Relaxed structures from a DFT study of these cases:
- an O vacancy with added 2 H near the interface of amorphous Al2O3 on bixbyite In2O3(001)
- an O vacancy near the interface of amorphous Al2O3 on bixbyite In2O3(001)

They can include metastable forms and reference structures, such as a clean host or a free molecule. Learned potentials proposed many of the starting structures, and made any amorphous part.

A periodic cell (Al44H2In48O137, charge +4), relaxed in r2SCAN:
231
Lattice="10.1571 0 0 0 10.1571 0 0 0 26.5713" pbc="T T T"
O 6.519 4.043 0.126
O 2.004 4.568 0.275
O 3.894 9.494 0.344
In 0.092 5.032 0.943
In 2.705 7.784 0.881
In 0.231 9.837 1.002
In 7.909 2.72 1.055
In 7.586 7.777 1.075
In 5.317 0.599 1.197
In 2.725 2.806 1.191
In 5.327 5.436 1.188
O 9.337 1.25 2.061
O 1.192 6.436 2.121
O 6.315 9.122 2.113
O 4.222 4.062 2.264
O 4.003 6.817 2.32
O 8.806 4.162 2.43
O 9.069 8.668 2.442
O 1.727 9.167 2.396
O 6.785 6.356 2.488
O 3.699 1.341 2.55
O 6.535 1.763 2.605
O 1.47 3.597 2.724
In 7.842 0.138 3.238
In 2.657 5.267 3.23
In 9.987 2.689 3.571
In 0.486 7.778 3.573
In 5.519 7.791 3.582
In 4.948 2.665 3.709
In 2.671 0.14 3.925
In 7.856 5.267 3.946
O 8.729 1.29 4.827
O 1.317 1.669 4.768
O 6.491 3.712 4.756
O 9.142 6.83 4.782
O 4.032 8.722 4.797
O 6.814 9.245 4.833
O 1.756 6.324 4.864
O 3.7 4.133 4.98
O 9.236 4.044 5.235
O 6.354 6.526 5.192
O 1.264 9.1 5.209
O 4.087 1.354 5.311
In 5.312 4.966 6.044
In 0.102 0.496 6.11
In 2.594 2.724 6.063
In 7.8 2.715 6.134
In 2.664 7.74 6.14
In 7.803 7.835 6.122
In 5.262 9.985 6.136
In 0.166 5.598 6.165
O 6.36 1.375 7.196
O 1.327 4.08 7.216
O 4.071 6.223 7.197
O 9.197 9.15 7.183
O 1.669 1.341 7.503
O 6.727 4.199 7.498
O 8.716 6.376 7.527
O 9.092 1.769 7.625
O 1.321 6.863 7.641
O 6.42 8.782 7.6
O 3.657 9.057 7.636
O 3.86 3.359 8.177
In 7.791 0.186 8.402
In 2.58 5.336 8.503
In 4.97 7.593 8.536
H 3.275 2.723 8.611
In 0.452 2.759 8.728
In 5.816 2.761 8.745
In 9.89 7.777 8.741
In 2.344 10.149 8.87
H 4.811 0.38 9.092
In 7.773 5.293 9.074
O 4.165 0.734 9.724
O 6.403 6.841 9.841
O 9.094 3.7 9.857
O 3.621 6.613 9.948
O 1.325 8.701 9.931
O 8.746 9.25 9.944
O 6.776 1.321 9.99
O 1.689 4.163 10.03
O 1.34 1.378 10.292
O 6.376 4.105 10.307
O 9.174 6.469 10.333
In 7.811 2.764 11.331
In 5.225 5.633 11.318
In 7.722 7.814 11.317
In 0.064 4.915 11.355
In 2.52 7.721 11.415
In 0.115 10.039 11.356
In 2.529 2.718 11.492
In 5.278 0.662 11.551
O 4.075 4.034 12.107
O 6.211 9.138 12.187
O 9.19 1.409 12.37
O 1.143 6.444 12.422
O 6.757 6.404 12.617
O 1.714 9.248 12.616
O 6.473 1.903 12.724
O 8.702 4.167 12.663
O 3.978 6.869 12.684
O 9.082 8.795 12.655
O 3.628 1.345 12.762
O 1.266 3.709 12.8
In 7.695 0.134 13.503
In 2.667 5.292 13.47
In 0.338 7.758 13.916
In 4.918 2.766 13.973
In 9.934 2.764 14.01
In 5.458 7.722 14.013
In 7.809 5.326 14.209
In 2.508 0.095 14.344
O 3.72 4.194 14.81
O 8.85 6.996 14.897
O 6.959 8.939 14.874
O 4.138 9.078 14.959
O 1.045 1.494 15.089
O 6.676 3.58 15.125
O 5.802 1.214 15.183
O 8.656 1.157 15.202
O 6.014 6.098 15.262
O 2.179 6.347 15.294
O 9.282 4.198 15.363
O 1.013 9.057 15.36
Al 7.221 2.011 15.823
Al 7.98 8.103 16.002
Al 4.76 0.137 16.105
Al 10.107 0.219 16.128
O 3.328 1.192 16.204
Al 3.063 4.879 16.345
O 1.558 3.891 16.407
Al 6.057 4.748 16.361
Al 1.905 2.123 16.758
Al 10.155 4.748 16.783
Al 1.709 7.163 16.83
O 9.118 9.089 16.946
O 4.621 4.066 17.119
O 0.095 6.481 17.206
O 7.503 4.859 17.432
O 7.042 7.567 17.361
O 0.631 1.098 17.549
O 7.277 2.065 17.562
O 5.577 9.883 17.572
O 2.859 6.044 17.709
O 1.47 8.489 18.004
O 9.77 3.916 18.368
Al 7.606 6.313 18.443
Al 9.859 8.173 18.395
O 2.45 2.811 18.462
Al 8.012 3.419 18.495
Al 4.178 3.205 18.604
Al 5.855 8.286 18.601
Al 6.494 0.81 18.729
O 4.135 7.993 18.964
Al 0.765 0.733 19.306
O 4.994 1.793 19.365
Al 1.115 3.602 19.415
O 6.205 6.593 19.412
Al 2.597 8.723 19.363
Al 3.418 6.238 19.457
O 8.914 6.974 19.463
O 6.824 9.41 19.599
O 9.754 9.559 19.618
O 6.914 3.924 19.739
O 4.303 4.57 19.685
O 2.463 0.277 19.755
O 7.719 1.477 19.998
O 0.325 2.207 20.214
O 2.104 7.318 20.291
O 1.913 4.853 20.355
Al 5.957 5.323 20.627
Al 8.239 9.859 20.666
Al 3.951 1.019 20.781
Al 6.52 2.579 20.938
O 4.306 6.289 21.224
Al 8.586 6.804 21.277
O 3.123 2.483 21.526
Al 3.705 4.247 21.462
Al 9.322 2.293 21.629
O 5.566 1.231 21.727
Al 1.67 6.189 21.657
O 5.469 3.955 21.816
O 7.326 5.697 21.75
O 7.913 8.394 21.797
O 3.753 9.509 21.768
O 9.177 0.556 22.022
O 10.068 6.13 22.022
O 7.8 2.971 22.105
Al 4.012 7.743 22.205
O 0.2 3.406 22.569
O 2.57 4.68 22.8
O 1.506 0.984 22.947
Al 1.881 2.861 22.858
O 2.417 7.368 22.859
Al 6.956 4.249 23.087
Al 2.949 0.009 23.199
Al 6.959 8.314 23.333
Al 0.025 0.077 23.388
Al 9.966 4.975 23.421
Al 5.748 1.197 23.474
O 5.237 7.759 23.5
O 0.133 8.573 23.941
O 6.916 10.034 23.975
O 4.125 0.936 24.122
O 6.194 2.736 24.165
O 8.443 4.678 24.181
O 6.125 5.397 24.174
O 7.962 7.387 24.425
Al 1.771 7.721 24.523
O 1.743 3.127 24.647
O 0.866 5.882 24.59
O 2.506 9.368 24.66
O 9.524 1.054 24.782
Al 4.858 6.408 24.875
Al 2.377 4.873 25.119
Al 7.502 5.81 25.239
Al 7.948 0.365 25.35
O 4.161 4.633 25.411
O 3.159 6.844 25.434
Al 9.465 7.782 25.364
Al 0.505 2.243 25.557
Al 5.31 3.295 25.566
Al 3.251 0.487 25.733
O 6.045 6.777 26.286
O 0.886 8.084 26.328
O 8.628 9.157 26.291
O 4.255 2.03 26.436
O 1.62 1.174 26.546
O 6.983 1.18 26.516
O 9.641 3.237 26.539
O 8.802 6.357 26.525

A periodic cell (Al44H2In48O137, charge +3, net moment 1 μB), relaxed in r2SCAN:
231
Lattice="10.1571 0 0 0 10.1571 0 0 0 26.5713" pbc="T T T"
O 6.499 4.045 0.123
O 1.986 4.564 0.268
O 3.882 9.498 0.337
In 2.687 7.788 0.888
In 0.079 5.021 0.967
In 0.213 9.844 1.004
In 7.89 2.72 1.063
In 7.577 7.779 1.075
In 5.3 0.604 1.2
In 2.709 2.808 1.196
In 5.317 5.439 1.197
O 9.318 1.254 2.059
O 1.181 6.441 2.115
O 6.305 9.126 2.1
O 4.204 4.061 2.262
O 3.99 6.811 2.306
O 8.781 4.161 2.433
O 9.053 8.672 2.434
O 1.708 9.171 2.38
O 3.676 1.348 2.539
O 6.775 6.358 2.481
O 6.515 1.765 2.603
O 1.431 3.61 2.704
In 7.824 0.139 3.248
In 2.643 5.263 3.239
In 9.969 2.687 3.589
In 0.461 7.776 3.573
In 5.505 7.796 3.576
In 4.927 2.667 3.72
In 2.648 0.144 3.92
In 7.829 5.265 3.957
O 4.002 8.725 4.738
O 8.718 1.286 4.828
O 1.304 1.673 4.773
O 6.466 3.717 4.76
O 9.114 6.828 4.78
O 6.788 9.239 4.826
O 1.724 6.316 4.851
O 3.677 4.133 4.982
O 9.21 4.041 5.232
O 6.33 6.522 5.178
O 1.23 9.097 5.18
O 4.071 1.353 5.292
In 0.09 0.486 6.127
In 2.587 2.709 6.092
In 7.778 2.709 6.143
In 5.286 4.978 6.06
In 2.646 7.736 6.11
In 7.768 7.829 6.134
In 5.225 9.976 6.136
In 0.138 5.594 6.172
O 6.345 1.377 7.174
O 1.294 4.072 7.213
O 4.053 6.246 7.202
O 9.163 9.143 7.179
O 1.658 1.308 7.513
O 6.701 4.193 7.501
O 8.692 6.372 7.526
O 3.615 9.069 7.509
O 9.071 1.756 7.632
O 1.293 6.867 7.621
O 6.384 8.776 7.599
O 3.811 3.322 8.138
In 7.748 0.178 8.401
In 2.55 5.349 8.489
In 4.905 7.651 8.592
In 0.448 2.73 8.737
H 3.21 2.803 8.695
In 5.769 2.758 8.737
In 9.877 7.784 8.741
In 2.418 10.135 8.886
In 7.756 5.291 9.079
H 4.939 10.069 9.356
O 6.39 6.851 9.845
O 9.078 3.67 9.862
O 1.312 8.698 9.92
O 8.722 9.264 9.948
O 6.613 1.271 9.988
O 1.681 4.15 10.015
O 3.6 6.562 9.951
O 4.27 9.759 9.993
O 1.406 1.351 10.288
O 6.376 4.097 10.305
O 9.167 6.458 10.327
In 7.784 2.748 11.329
In 0.073 4.899 11.342
In 5.239 5.643 11.314
In 7.727 7.816 11.318
In 0.136 10.032 11.342
In 2.551 7.744 11.39
In 2.587 2.721 11.477
In 5.236 0.612 11.627
O 4.11 4.051 12.144
O 6.276 9.137 12.278
O 9.2 1.402 12.354
O 1.167 6.438 12.39
O 6.782 6.392 12.618
O 1.722 9.235 12.643
O 6.482 1.889 12.742
O 8.716 4.148 12.665
O 4.004 6.9 12.678
O 9.119 8.783 12.655
O 3.628 1.352 12.847
O 1.297 3.693 12.792
In 2.691 5.303 13.441
In 7.735 0.123 13.505
In 0.377 7.743 13.9
In 4.933 2.794 13.978
In 9.956 2.76 13.997
In 5.499 7.747 14.004
In 7.838 5.332 14.201
In 2.53 0.08 14.359
O 3.752 4.249 14.819
O 8.872 7.011 14.897
O 6.976 8.973 14.918
O 4.158 9.071 14.993
O 1.048 1.457 15.096
O 6.698 3.596 15.133
O 5.795 1.246 15.217
O 8.673 1.164 15.21
O 6.052 6.129 15.266
O 2.132 6.352 15.256
O 9.314 4.21 15.36
O 1.072 8.98 15.435
Al 7.236 2.019 15.825
Al 7.997 8.105 16.009
Al 4.772 0.148 16.12
Al 10.13 0.209 16.142
O 3.329 1.185 16.239
Al 6.057 4.769 16.347
Al 3.056 4.925 16.331
O 1.577 3.9 16.413
Al 1.913 2.128 16.765
Al 0.026 4.785 16.773
Al 1.691 7.273 16.752
O 9.132 9.095 16.958
O 4.623 4.097 17.121
O 0.108 6.52 17.21
O 7.5 4.883 17.429
O 7.053 7.591 17.377
O 0.633 1.111 17.558
O 7.298 2.076 17.57
O 5.581 9.9 17.593
O 2.858 6.12 17.665
O 1.471 8.525 18.028
O 9.776 3.944 18.357
Al 7.604 6.329 18.448
Al 9.871 8.167 18.405
O 2.455 2.818 18.47
Al 8.017 3.453 18.476
Al 4.181 3.223 18.592
Al 5.858 8.304 18.608
Al 6.508 0.825 18.736
O 4.14 8.013 18.984
Al 0.762 0.734 19.307
O 5.007 1.821 19.374
Al 1.11 3.609 19.404
Al 3.398 6.256 19.43
O 6.206 6.61 19.42
Al 2.601 8.74 19.376
O 8.915 6.975 19.472
O 6.826 9.423 19.611
O 9.752 9.561 19.631
O 6.921 3.936 19.736
O 4.296 4.593 19.67
O 2.464 0.296 19.766
O 7.723 1.481 20.02
O 0.316 2.215 20.204
O 1.906 4.872 20.329
O 2.1 7.332 20.294
Al 5.949 5.335 20.622
Al 8.239 9.862 20.674
Al 3.944 1.037 20.779
Al 6.506 2.589 20.93
O 4.295 6.292 21.224
Al 8.579 6.808 21.281
Al 3.693 4.268 21.446
O 3.113 2.501 21.519
Al 9.297 2.297 21.608
O 5.553 1.241 21.728
Al 1.666 6.194 21.654
O 5.456 3.965 21.804
O 7.317 5.702 21.752
O 7.908 8.397 21.803
O 3.748 9.516 21.767
O 9.171 0.564 22.026
O 10.061 6.134 22.019
O 7.781 2.977 22.107
Al 4.002 7.748 22.202
O 0.18 3.41 22.55
Al 1.862 2.872 22.843
O 2.543 4.696 22.773
O 1.5 0.993 22.941
O 2.407 7.378 22.859
Al 6.944 4.256 23.084
Al 2.941 0.015 23.196
Al 6.949 8.318 23.334
Al 0.019 0.088 23.39
Al 9.957 4.976 23.416
Al 5.739 1.204 23.473
O 5.226 7.764 23.498
O 0.12 8.581 23.937
O 6.906 10.041 23.972
O 4.116 0.941 24.119
O 6.179 2.745 24.162
O 8.433 4.684 24.177
O 6.116 5.404 24.17
O 7.952 7.39 24.424
Al 1.759 7.729 24.523
O 1.717 3.144 24.63
O 0.854 5.891 24.583
O 2.493 9.377 24.655
O 9.513 1.063 24.78
Al 4.845 6.408 24.875
Al 2.357 4.884 25.122
Al 7.492 5.814 25.241
Al 7.938 0.372 25.35
O 4.141 4.633 25.386
O 3.145 6.847 25.432
Al 9.456 7.784 25.363
Al 0.492 2.256 25.555
Al 5.292 3.299 25.563
Al 3.238 0.494 25.732
O 6.032 6.775 26.281
O 0.875 8.09 26.318
O 8.617 9.162 26.284
O 4.239 2.035 26.43
O 1.607 1.184 26.536
O 6.966 1.187 26.508
O 9.62 3.243 26.536
O 8.793 6.359 26.523

A periodic cell (Al44H2In48O137, charge +3, net moment 1 μB), relaxed in r2SCAN:
231
Lattice="10.1571 0 0 0 10.1571 0 0 0 26.5713" pbc="T T T"
O 6.69 4.124 0.066
O 2.137 4.557 0.172
O 3.912 9.376 0.319
In 2.657 7.726 0.925
In 0.189 4.982 0.951
In 0.229 9.798 1.041
In 7.965 2.72 1.129
In 7.623 7.732 1.147
In 2.756 2.778 1.178
In 5.303 5.409 1.161
In 5.29 0.523 1.259
O 9.336 1.233 2.062
O 1.228 6.412 2.107
O 6.338 9.093 2.129
O 4.256 4.004 2.239
O 4.009 6.773 2.315
O 8.841 4.163 2.448
O 1.739 9.136 2.404
O 6.769 6.306 2.481
O 9.097 8.648 2.459
O 3.692 1.308 2.553
O 6.542 1.735 2.586
O 1.441 3.619 2.625
In 7.857 0.121 3.304
In 2.694 5.228 3.287
In 10.013 2.687 3.627
In 0.513 7.746 3.62
In 5.527 7.755 3.628
In 4.959 2.638 3.746
In 2.681 0.128 3.969
In 7.844 5.237 3.981
O 8.767 1.28 4.84
O 1.35 1.686 4.781
O 6.488 3.684 4.776
O 9.141 6.811 4.775
O 4.035 8.708 4.796
O 6.808 9.207 4.837
O 1.764 6.335 4.859
O 3.708 4.122 4.962
O 9.23 4.03 5.235
O 6.37 6.474 5.191
O 1.278 9.104 5.209
O 4.104 1.332 5.299
In 2.63 2.707 6.138
In 5.309 4.942 6.119
In 0.153 0.495 6.187
In 7.801 2.697 6.188
In 0.162 5.588 6.192
In 2.68 7.766 6.194
In 7.806 7.803 6.163
In 5.259 9.966 6.201
O 6.375 1.358 7.182
O 1.296 4.072 7.197
O 4.091 6.306 7.174
O 9.207 9.127 7.172
O 1.73 1.303 7.549
O 6.716 4.136 7.531
O 8.735 6.355 7.532
O 9.123 1.742 7.621
O 1.332 6.858 7.624
O 6.44 8.737 7.596
O 3.691 9.135 7.657
O 3.866 3.476 7.949
In 7.791 0.157 8.408
In 2.599 5.337 8.478
H 3.417 2.893 8.592
In 4.944 7.663 8.629
In 0.478 2.724 8.752
In 5.723 2.661 8.811
In 9.95 7.795 8.767
In 2.621 0.167 9.075
In 7.78 5.261 9.083
O 6.426 6.834 9.841
O 4.015 1.649 9.893
O 9.112 3.684 9.859
O 3.648 6.513 9.937
O 1.382 8.774 9.885
O 8.76 9.216 9.937
O 6.83 1.255 9.974
O 1.725 4.138 9.982
O 1.249 1.381 10.332
O 6.386 4.077 10.3
O 9.202 6.449 10.319
H 4.011 9.238 10.536
In 7.813 2.74 11.32
In 0.13 4.899 11.326
In 5.262 5.626 11.309
In 7.746 7.807 11.309
In 0.118 10.027 11.338
In 5.189 0.582 11.392
In 2.656 2.679 11.388
In 2.648 7.836 11.356
O 4.119 4.058 12.143
O 6.256 9.154 12.193
O 1.228 6.464 12.334
O 9.184 1.402 12.386
O 6.413 1.855 12.63
O 6.802 6.391 12.613
O 8.753 4.157 12.659
O 4.028 6.901 12.671
O 9.096 8.79 12.656
O 1.684 9.234 12.664
O 3.621 1.336 12.839
O 1.344 3.676 12.756
In 7.669 0.163 13.445
In 2.712 5.298 13.401
In 0.403 7.757 13.849
In 4.925 2.792 13.878
In 9.98 2.772 13.97
In 5.487 7.768 13.968
In 7.872 5.345 14.192
In 2.532 0.116 14.32
O 3.838 4.319 14.816
O 8.914 7.017 14.901
O 6.967 8.983 14.861
O 4.146 9.1 15
O 1.056 1.475 15.111
O 6.712 3.612 15.077
O 8.67 1.165 15.196
O 5.803 1.286 15.17
O 2.101 6.351 15.227
O 6.09 6.175 15.264
O 9.348 4.212 15.38
O 1.092 8.974 15.44
Al 7.248 2.044 15.794
Al 7.986 8.121 15.952
Al 4.762 0.215 16.075
Al 10.125 0.226 16.121
O 3.332 1.235 16.282
Al 6.014 4.761 16.269
Al 3.083 4.993 16.3
O 1.625 3.946 16.449
Al 1.71 7.366 16.682
Al 1.9 2.159 16.777
Al 0.065 4.82 16.78
O 9.112 9.104 16.927
O 4.621 4.12 17.146
O 0.164 6.552 17.25
O 7.028 7.649 17.345
O 7.465 4.903 17.38
O 5.63 10 17.526
O 0.598 1.143 17.558
O 7.311 2.128 17.551
O 3.016 6.268 17.589
O 1.43 8.595 17.99
Al 9.834 8.151 18.347
Al 8.012 3.52 18.442
O 9.782 3.999 18.391
Al 7.46 6.335 18.392
O 2.409 2.843 18.529
Al 5.86 8.444 18.489
Al 4.135 3.253 18.598
Al 6.519 0.89 18.706
O 4.171 8.233 18.953
Al 0.717 0.743 19.296
Al 3.765 6.435 19.3
O 5.951 6.536 19.251
Al 2.564 8.785 19.302
O 4.996 1.859 19.379
O 8.764 6.976 19.438
Al 1.081 3.611 19.488
O 6.821 9.452 19.574
O 9.727 9.54 19.629
O 6.9 3.977 19.717
O 4.186 4.612 19.708
O 2.417 0.311 19.776
O 7.699 1.496 20.015
O 2.169 7.275 20.121
O 0.266 2.205 20.235
Al 5.877 5.318 20.609
O 1.802 4.734 20.658
Al 8.217 9.896 20.65
Al 3.916 1.034 20.762
Al 6.485 2.597 20.901
O 4.358 6.365 21.203
Al 8.472 6.83 21.241
Al 1.513 6.331 21.448
O 3.078 2.447 21.54
Al 3.602 4.246 21.493
O 5.544 1.226 21.714
Al 9.296 2.318 21.657
O 5.417 3.951 21.785
O 7.189 5.771 21.761
O 7.875 8.43 21.791
O 3.712 9.506 21.763
O 9.126 0.577 22.047
O 9.96 6.167 21.969
O 7.77 3.036 22.073
Al 3.964 7.755 22.179
O 0.196 3.4 22.643
O 2.331 7.311 22.748
Al 1.895 2.811 22.927
O 1.465 0.939 22.975
Al 6.84 4.242 23.072
O 2.817 4.479 23.092
Al 2.918 10.148 23.194
Al 6.969 8.346 23.333
Al 10.129 0.059 23.398
Al 5.711 1.18 23.449
Al 9.883 4.988 23.391
O 5.222 7.84 23.483
O 0.068 8.544 23.942
O 6.898 10.046 23.995
O 4.106 0.887 24.135
O 6.179 2.722 24.128
O 8.319 4.719 24.133
O 5.914 5.355 24.255
O 0.856 5.821 24.518
O 7.867 7.343 24.453
Al 1.718 7.62 24.472
O 2.525 9.252 24.616
O 1.761 2.997 24.71
O 9.494 1.032 24.808
Al 2.47 4.782 24.946
Al 4.907 6.69 24.869
O 3.18 6.705 25.291
Al 7.907 0.394 25.381
Al 7.431 5.716 25.354
Al 9.396 7.768 25.377
Al 0.512 2.169 25.591
O 4.297 4.433 25.604
Al 3.241 0.384 25.736
Al 5.512 3.054 25.706
O 6.026 6.818 26.308
O 0.874 8.02 26.295
O 8.575 9.169 26.314
O 6.891 1.343 26.431
O 4.278 1.912 26.476
O 9.685 3.224 26.548
O 8.8 6.331 26.532
O 1.623 1.073 26.559

A periodic cell (Al44H2In48O137, charge +2), relaxed in r2SCAN:
231
Lattice="10.1571 0 0 0 10.1571 0 0 0 26.5713" pbc="T T T"
O 6.512 4.052 0.111
O 1.969 4.541 0.275
O 3.88 9.494 0.341
In 2.693 7.791 0.91
In 0.072 5.013 0.995
In 0.223 9.84 1.036
In 7.893 2.715 1.074
In 7.584 7.773 1.107
In 5.299 0.593 1.211
In 2.713 2.799 1.21
In 5.342 5.451 1.216
O 9.33 1.252 2.082
O 1.194 6.44 2.117
O 6.294 9.11 2.127
O 4.217 4.052 2.205
O 4.007 6.826 2.33
O 1.723 9.179 2.424
O 3.679 1.35 2.548
O 8.775 4.16 2.451
O 6.785 6.356 2.512
O 9.069 8.669 2.454
O 6.522 1.763 2.59
O 1.45 3.595 2.744
In 2.665 5.283 3.249
In 7.809 0.126 3.259
In 9.974 2.697 3.623
In 0.484 7.763 3.607
In 4.957 2.697 3.709
In 5.516 7.774 3.656
In 2.687 0.162 3.974
In 7.806 5.241 4.013
O 8.694 1.296 4.814
O 6.472 3.682 4.815
O 9.116 6.825 4.788
O 4.022 8.752 4.819
O 6.798 9.213 4.847
O 1.307 1.678 4.895
O 3.719 4.219 4.856
O 1.741 6.369 4.864
O 9.227 4.04 5.238
O 6.329 6.447 5.231
O 1.268 9.115 5.221
O 4.103 1.383 5.276
In 2.658 2.854 6.022
In 0.016 0.425 6.057
In 7.819 2.72 6.212
In 5.269 4.88 6.216
In 0.159 5.612 6.192
In 2.674 7.773 6.207
In 7.754 7.778 6.178
In 5.251 10.012 6.2
O 6.418 1.368 7.188
O 1.277 4.074 7.178
O 4.099 6.396 7.153
O 9.18 9.106 7.171
O 8.735 6.366 7.547
O 9.283 1.68 7.591
O 6.83 4.117 7.557
O 1.351 6.831 7.649
O 6.421 8.768 7.608
O 4.028 3.641 7.692
O 3.668 9.168 7.681
O 2.201 1.593 7.799
H 2.916 2.162 8.174
In 7.792 0.166 8.418
In 2.689 5.257 8.433
In 4.939 7.675 8.629
In 5.615 2.703 8.777
In 0.508 2.76 8.778
In 9.951 7.766 8.763
In 7.785 5.253 9.095
In 2.696 0.067 9.239
O 6.426 6.836 9.837
O 6.819 1.29 9.95
O 9.115 3.666 9.862
O 3.655 6.49 9.936
O 1.357 8.724 9.919
O 8.757 9.206 9.934
O 4.045 1.638 9.953
O 1.74 4.137 9.985
O 1.252 1.341 10.336
O 6.369 4.074 10.299
O 9.2 6.433 10.335
H 3.992 9.206 10.537
In 7.794 2.729 11.305
In 0.128 4.875 11.328
In 5.254 5.609 11.302
In 7.74 7.795 11.303
In 0.107 10.006 11.348
In 5.228 0.601 11.408
In 2.676 2.669 11.378
In 2.622 7.76 11.37
O 4.127 4.037 12.156
O 6.253 9.146 12.19
O 9.17 1.379 12.382
O 1.214 6.422 12.362
O 8.741 4.133 12.643
O 6.793 6.381 12.609
O 6.431 1.848 12.663
O 1.336 3.639 12.74
O 4.021 6.866 12.68
O 9.089 8.77 12.659
O 1.684 9.194 12.664
O 3.63 1.303 12.845
In 2.712 5.252 13.409
In 7.668 0.135 13.465
In 4.919 2.739 13.918
In 0.39 7.734 13.855
In 9.98 2.73 13.954
In 5.494 7.727 13.972
In 7.855 5.309 14.175
In 2.554 0.066 14.318
O 3.78 4.221 14.816
O 8.898 6.984 14.88
O 6.977 8.938 14.873
O 4.158 9.038 15
O 1.058 1.421 15.085
O 6.705 3.566 15.103
O 8.677 1.129 15.202
O 5.817 1.214 15.194
O 2.14 6.307 15.239
O 9.331 4.176 15.339
O 6.075 6.118 15.25
O 1.101 8.926 15.447
Al 7.25 1.999 15.806
Al 8.001 8.082 15.971
Al 4.78 0.13 16.101
Al 10.138 0.183 16.115
O 3.347 1.172 16.237
Al 6.047 4.739 16.3
Al 3.057 4.92 16.304
O 1.59 3.876 16.409
Al 1.921 2.102 16.742
Al 0.043 4.772 16.742
Al 1.688 7.29 16.698
O 9.135 9.071 16.934
O 4.629 4.088 17.118
O 0.116 6.507 17.196
O 7.487 4.869 17.403
O 7.058 7.587 17.357
O 0.638 1.086 17.541
O 7.302 2.062 17.561
O 2.861 6.12 17.643
O 5.586 9.89 17.584
O 1.471 8.508 18.025
O 9.775 3.934 18.333
Al 8.013 3.455 18.442
Al 7.602 6.316 18.417
Al 9.873 8.143 18.379
O 2.458 2.79 18.465
Al 4.18 3.205 18.574
Al 5.861 8.292 18.588
Al 6.514 0.811 18.724
O 4.146 8.001 18.978
Al 0.764 0.713 19.287
O 5.014 1.811 19.373
Al 1.107 3.592 19.376
Al 3.392 6.238 19.404
O 6.212 6.594 19.403
Al 2.603 8.723 19.362
O 8.912 6.955 19.456
O 6.827 9.405 19.603
O 9.75 9.541 19.616
O 6.932 3.917 19.726
O 4.295 4.575 19.66
O 2.465 0.277 19.764
O 7.725 1.456 20.027
O 0.314 2.198 20.186
O 1.897 4.863 20.298
O 2.112 7.32 20.296
Al 5.951 5.319 20.605
Al 8.243 9.842 20.663
Al 3.944 1.022 20.772
Al 6.505 2.572 20.92
O 4.301 6.275 21.217
Al 8.578 6.79 21.262
Al 3.695 4.253 21.43
O 3.114 2.485 21.515
Al 9.288 2.279 21.585
Al 1.67 6.174 21.643
O 5.552 1.228 21.729
O 7.317 5.687 21.744
O 5.458 3.951 21.794
O 7.91 8.379 21.8
O 3.75 9.503 21.769
O 9.177 0.546 22.021
O 10.063 6.124 22.012
O 7.777 2.959 22.105
Al 4.001 7.731 22.192
O 0.172 3.395 22.533
O 2.528 4.684 22.74
Al 1.855 2.864 22.829
O 1.503 0.982 22.946
O 2.41 7.36 22.861
Al 6.945 4.247 23.078
Al 2.945 0.004 23.196
Al 6.952 8.303 23.335
Al 0.019 0.081 23.392
Al 9.961 4.965 23.407
Al 5.743 1.196 23.472
O 5.227 7.75 23.494
O 0.122 8.576 23.95
O 6.91 10.029 23.975
O 4.12 0.93 24.12
O 6.179 2.737 24.162
O 8.437 4.677 24.173
O 6.121 5.395 24.171
O 7.954 7.382 24.434
Al 1.764 7.718 24.527
O 1.703 3.144 24.619
O 0.858 5.881 24.581
O 2.499 9.366 24.656
O 9.512 1.056 24.783
Al 4.842 6.393 24.876
Al 2.347 4.873 25.138
Al 7.494 5.799 25.249
Al 7.939 0.36 25.358
O 4.13 4.619 25.358
O 3.145 6.839 25.447
Al 9.455 7.782 25.379
Al 0.49 2.251 25.56
Al 5.292 3.297 25.565
Al 3.241 0.489 25.733
O 6.032 6.769 26.284
O 0.879 8.091 26.334
O 8.616 9.156 26.302
O 4.241 2.027 26.429
O 1.609 1.179 26.536
O 6.967 1.18 26.513
O 9.619 3.235 26.545
O 8.794 6.353 26.536
